Relaxed structures: I-42d CuInS2(110) on P21/c LaTaO4(001)

2 cells of CuInS2(110) on 2 of LaTaO4(001), with [1-10] along [100]; the film is strained by +0.2% and −2.0% in the plane and +0.7% along its normal. The learned potential PET-MAD placed the film on the substrate, for up to three pairs of terminations. DFT then relaxed up to 6 Å on each side of the interface, with the rest of the substrate held and the rest of the film rigid, and the same atoms of each slab alone.

The interface (24 Cu, 24 In, 20 La, 80 O, 48 S and 20 Ta atoms), relaxed in r2SCAN+rVV10:
216
Lattice="0 7.6174 0 -11.1223 0 0 0 0 56" pbc="T T F"
O -6.449 6.213 7.197
O -0.887 6.213 7.197
La -9.896 5.047 7.575
La -4.335 5.047 7.575
O -8.465 2.759 7.757
O -2.904 2.759 7.757
O -10.964 3.07 8.057
O -5.403 3.07 8.057
O -8.87 7.516 8.134
O -3.309 7.516 8.134
Ta -9.726 1.602 8.491
Ta -4.165 1.602 8.491
Ta -7.003 6.748 8.873
Ta -1.442 6.748 8.873
O -5.987 0.768 8.998
O -0.425 0.768 8.998
O -8.31 5.225 9.263
O -2.748 5.225 9.263
O -5.607 5.518 9.518
O -0.045 5.518 9.518
La -7.034 3.267 9.748
La -1.473 3.267 9.748
O -9.133 1.871 10.229
O -3.572 1.871 10.229
O -7.384 7.113 11.013
O -1.823 7.113 11.013
La -9.579 5.932 11.315
La -4.018 5.932 11.315
O -11.07 3.439 11.602
O -5.509 3.439 11.602
O -8.445 3.899 11.866
O -2.884 3.899 11.866
O -10.614 0.638 12.196
O -5.053 0.638 12.196
Ta -9.642 2.319 12.182
Ta -4.081 2.319 12.182
O -7.871 1.579 12.805
O -2.31 1.579 12.805
Ta -6.863 7.521 12.875
Ta -1.301 7.521 12.875
O -5.653 5.933 13.119
O -0.092 5.933 13.119
O -8.286 6.33 13.358
O -2.725 6.33 13.358
La -6.833 3.959 13.67
La -1.271 3.959 13.67
O -10.201 2.684 14.007
O -4.64 2.684 14.007
O -6.482 0.298 14.801
O -0.921 0.298 14.801
La -9.851 6.64 15.139
La -4.29 6.64 15.139
O -8.397 4.269 15.45
O -2.836 4.269 15.45
O -11.03 4.666 15.689
O -5.469 4.666 15.689
Ta -9.821 3.078 15.933
Ta -4.26 3.078 15.933
O -8.813 1.403 16.003
O -3.252 1.403 16.003
O -6.032 2.352 16.627
O -0.471 2.352 16.627
Ta -7.04 0.676 16.697
Ta -1.479 0.676 16.697
O -8.25 6.706 16.941
O -2.689 6.706 16.941
O -5.617 7.103 17.18
O -0.056 7.103 17.18
La -7.07 4.732 17.492
La -1.509 4.732 17.492
O -9.263 3.456 17.83
O -3.702 3.456 17.83
O -7.421 1.071 18.623
O -1.86 1.071 18.623
La -9.613 7.413 18.961
La -4.052 7.413 18.961
O -11.067 5.042 19.273
O -5.506 5.042 19.273
O -8.434 5.439 19.512
O -2.873 5.439 19.512
O -10.651 2.175 19.826
O -5.09 2.175 19.826
Ta -9.643 3.851 19.755
Ta -4.082 3.851 19.755
O -2.288 3.111 20.45
Ta -6.865 1.42 20.496
Ta -1.297 1.427 20.47
O -7.866 3.114 20.483
O -5.671 7.486 20.704
O -0.105 7.488 20.743
O -8.3 0.283 21.036
O -2.731 0.254 21.002
La -6.799 5.464 21.325
La -1.302 5.491 21.328
O -4.576 4.295 21.618
O -10.226 4.192 21.654
O -6.396 1.781 22.479
O -0.975 1.792 22.477
La -4.207 0.622 22.803
La -9.805 0.56 22.884
O -8.38 5.758 23.143
O -2.783 5.878 23.24
O -11.043 6.246 23.201
O -5.473 6.367 23.175
Ta -9.839 4.625 23.588
Ta -4.264 4.7 23.634
O -3.256 3.069 23.749
O -8.803 2.997 23.787
O -6.187 3.968 23.944
O -0.565 3.913 24.211
Ta -6.984 2.196 24.271
Ta -1.433 2.203 24.275
O -7.984 0.575 24.394
O -2.712 0.717 24.699
O -0.119 1.023 24.901
La -6.862 6.175 25.017
O -5.502 1.278 25.137
La -1.282 6.364 25.112
O -9.805 5.325 25.411
O -4.467 5.329 25.395
In -3.931 1.129 26.616
S -7.593 3.102 26.818
S -2.382 3.149 26.777
Cu -3.691 4.96 27.246
In -9.224 4.862 27.35
S -8.044 7.071 27.484
Cu -8.938 1.563 27.619
S -2.588 6.901 27.563
S -10.706 1.148 28.897
Cu -6.646 3.023 28.947
In -1.173 3.035 28.945
S -5.079 1.387 28.985
S -5.179 4.815 28.964
Cu -0.946 6.963 29.102
S -10.832 5.054 29.166
In -6.37 6.957 29.273
S -7.926 3.204 30.837
Cu -3.845 1.187 30.913
S -2.378 7.03 30.921
In -9.353 1.194 30.997
Cu -9.374 4.977 30.965
In -3.769 4.978 30.995
S -2.369 2.952 31.104
S -7.958 6.774 31.173
S -5.142 1.08 32.83
S -10.703 4.888 32.83
In -6.571 3.094 32.946
Cu -1.005 3.098 32.95
Cu -6.566 6.907 32.95
In -1.01 6.903 32.946
S -10.707 1.306 33.064
S -5.145 5.114 33.064
S -2.366 3.211 34.789
S -7.927 7.02 34.789
Cu -9.347 1.195 34.904
In -3.791 1.191 34.906
In -9.352 5 34.906
Cu -3.786 5.003 34.904
S -7.922 2.985 35.021
S -2.361 6.793 35.021
S -10.703 1.08 36.746
S -5.142 4.888 36.746
Cu -6.566 3.098 36.865
In -1.01 3.094 36.861
In -6.571 6.903 36.861
Cu -1.005 6.907 36.865
S -5.145 1.306 36.98
S -10.707 5.114 36.98
S -7.927 3.211 38.705
S -2.366 7.02 38.705
In -9.352 1.191 38.822
Cu -3.786 1.195 38.82
Cu -9.347 5.003 38.82
In -3.791 5 38.822
S -2.361 2.985 38.937
S -7.922 6.793 38.937
S -5.142 1.08 40.662
S -10.703 4.888 40.662
In -6.571 3.094 40.777
Cu -1.005 3.098 40.781
Cu -6.566 6.907 40.781
In -1.01 6.903 40.777
S -10.707 1.306 40.895
S -5.145 5.114 40.895
S -2.366 3.211 42.621
S -7.927 7.02 42.621
Cu -9.347 1.195 42.736
In -3.791 1.191 42.738
In -9.352 5 42.738
Cu -3.786 5.003 42.736
S -7.922 2.985 42.853
S -2.361 6.793 42.853
S -10.691 1.091 44.571
S -5.129 4.9 44.571
Cu -6.549 3.105 44.694
In -1.027 3.078 44.694
In -6.588 6.887 44.694
Cu -0.988 6.913 44.694
S -5.15 1.286 44.821
S -10.711 5.095 44.821
S -7.959 3.297 46.5
S -2.398 7.106 46.5
In -9.317 1.265 46.65
S -2.441 2.97 46.725
In -3.756 5.074 46.65
S -8.002 6.779 46.725
Cu -4 1.2 46.83
Cu -9.562 5.009 46.83
Cu -0.631 3.13 48
Cu -6.193 6.938 48
In -6.118 2.958 48.073
In -0.557 6.766 48.073
S -10.677 1.276 48.696
S -5.116 5.085 48.696
S -5.045 1.001 48.832
S -10.606 4.81 48.832

The strained slab of I-42d CuInS2(110) alone (24 Cu, 24 In and 48 S atoms), relaxed in r2SCAN+rVV10:
96
Lattice="0 7.6174 0 -11.1223 0 0 0 0 35.84" pbc="T T F"
S -7.811 2.895 6.932
S -2.25 6.704 6.932
S -2.325 3.195 7.054
S -7.886 7.004 7.054
In -3.327 1.058 7.657
Cu -8.97 1.223 7.746
In -8.887 4.867 7.657
Cu -3.41 5.032 7.746
Cu -6.748 3.117 8.922
Cu -1.187 6.926 8.922
S -10.764 1.071 9.034
S -5.203 4.88 9.035
In -0.96 3.175 9.108
In -6.522 6.983 9.109
S -5.16 1.406 9.247
S -10.721 5.214 9.246
S -7.918 3.207 10.935
S -2.356 7.016 10.935
In -9.346 1.183 11.07
Cu -3.764 1.213 11.062
Cu -9.326 5.021 11.062
In -3.785 4.991 11.07
S -2.332 2.996 11.187
S -7.893 6.805 11.187
S -5.127 1.082 12.908
S -10.688 4.89 12.908
In -6.557 3.096 13.023
Cu -0.991 3.1 13.027
Cu -6.552 6.909 13.027
In -0.995 6.905 13.023
S -10.692 1.308 13.141
S -5.131 5.117 13.141
S -2.351 3.213 14.867
S -7.912 7.022 14.867
Cu -9.332 1.197 14.982
In -3.776 1.193 14.984
In -9.337 5.002 14.984
Cu -3.771 5.005 14.982
S -7.907 2.987 15.099
S -2.346 6.795 15.099
S -10.688 1.082 16.824
S -5.127 4.89 16.824
Cu -6.552 3.1 16.943
In -0.995 3.096 16.939
In -6.557 6.905 16.939
Cu -0.991 6.909 16.943
S -5.131 1.308 17.057
S -10.692 5.117 17.057
S -7.912 3.213 18.783
S -2.351 7.022 18.783
In -9.337 1.193 18.899
Cu -3.771 1.197 18.898
Cu -9.332 5.005 18.898
In -3.776 5.002 18.899
S -2.346 2.987 19.015
S -7.907 6.795 19.015
S -5.127 1.082 20.739
S -10.688 4.89 20.739
In -6.557 3.096 20.854
Cu -0.991 3.1 20.859
Cu -6.552 6.909 20.859
In -0.995 6.905 20.854
S -10.692 1.308 20.973
S -5.131 5.117 20.973
S -2.351 3.213 22.698
S -7.912 7.022 22.698
Cu -9.332 1.197 22.814
In -3.776 1.193 22.815
In -9.337 5.002 22.815
Cu -3.771 5.005 22.814
S -7.907 2.987 22.93
S -2.346 6.795 22.93
S -10.676 1.093 24.649
S -5.115 4.902 24.649
Cu -6.534 3.107 24.772
In -1.012 3.08 24.771
In -6.574 6.889 24.771
Cu -0.973 6.915 24.772
S -5.135 1.288 24.899
S -10.697 5.097 24.899
S -7.944 3.299 26.578
S -2.383 7.108 26.578
In -9.303 1.267 26.728
In -3.741 5.076 26.728
S -2.426 2.972 26.803
S -7.987 6.781 26.803
Cu -3.986 1.202 26.907
Cu -9.547 5.011 26.907
Cu -0.617 3.132 28.077
Cu -6.178 6.94 28.077
In -6.104 2.96 28.151
In -0.542 6.768 28.151
S -10.662 1.278 28.774
S -5.101 5.087 28.774
S -5.03 1.003 28.91
S -10.591 4.812 28.91
